Relaxed point defects in ZnY3Ru2N (Fd-3m)

Each is one defect in a periodic cell, named by the atoms that it adds and removes. Nearby atoms may have rearranged, and its site needn't be the most stable one. Unless it was free, the lattice is the bulk crystal's, which may come from another functional.

One interstitial He atom (HeN8Ru16Y24Zn8, net moment 1 μB), relaxed in r2SCAN with the lattice free:
57
Lattice="-6.3121 0 6.3121 6.3117 -0.0003 6.3117 -0.0003 12.623 -0.0003" pbc="T T T"
N 0.032 6.302 0.042
Zn 0.03 12.605 0.04
Ru 0.688 2.49 0.699
Y 1.607 5.415 1.618
Y -0.859 7.881 1.617
Y 1.607 10.347 1.618
Y -1.552 11.038 2.307
Ru 0.689 0.648 2.536
Ru 2.525 2.49 2.535
N -3.152 0.02 3.17
Zn 0.03 3.156 3.195
Zn -3.124 6.309 3.199
N 3.182 6.302 3.192
N 0.031 9.459 3.193
Zn 3.184 12.605 3.195
Ru -2.469 3.807 3.853
Ru -0.631 5.646 3.855
Ru 3.844 10.115 3.854
Y 1.607 7.881 4.083
Y -1.549 0.884 4.774
Y 4.763 2.254 4.774
Y 2.297 4.724 4.776
Y 4.763 7.187 4.773
Y -1.549 8.574 4.773
Y -4.015 11.038 4.771
Y 0.917 11.038 4.777
Y 1.607 1.569 5.386
Y -4.705 7.881 5.464
Ru -0.63 3.808 5.693
Ru -2.468 5.646 5.692
Ru 5.681 10.115 5.692
Ru 3.843 11.954 5.693
Zn 0.025 6.31 6.348
Zn 3.188 9.452 6.348
N 0.055 0.02 6.377
N 3.159 3.119 6.377
Zn -3.128 3.156 6.352
N -3.13 9.459 6.354
Ru -3.787 0.648 7.011
Ru 2.527 6.962 7.009
Ru 0.686 8.799 7.009
Y 4.76 4.724 7.239
Y -1.546 11.038 7.239
Y -0.937 1.569 7.93
He 1.605 1.567 7.928
Y 4.151 1.569 7.93
Y 1.607 4.114 7.93
Y -2.24 7.881 7.93
Y 1.607 11.648 7.93
Y -1.546 4.724 8.62
Ru 0.686 6.962 8.85
Ru 2.526 8.798 8.849
N 0.054 3.119 9.482
Zn 0.025 9.452 9.511
Ru -0.63 11.954 10.166
Y 1.607 1.569 10.473
Y 0.916 4.724 11.082
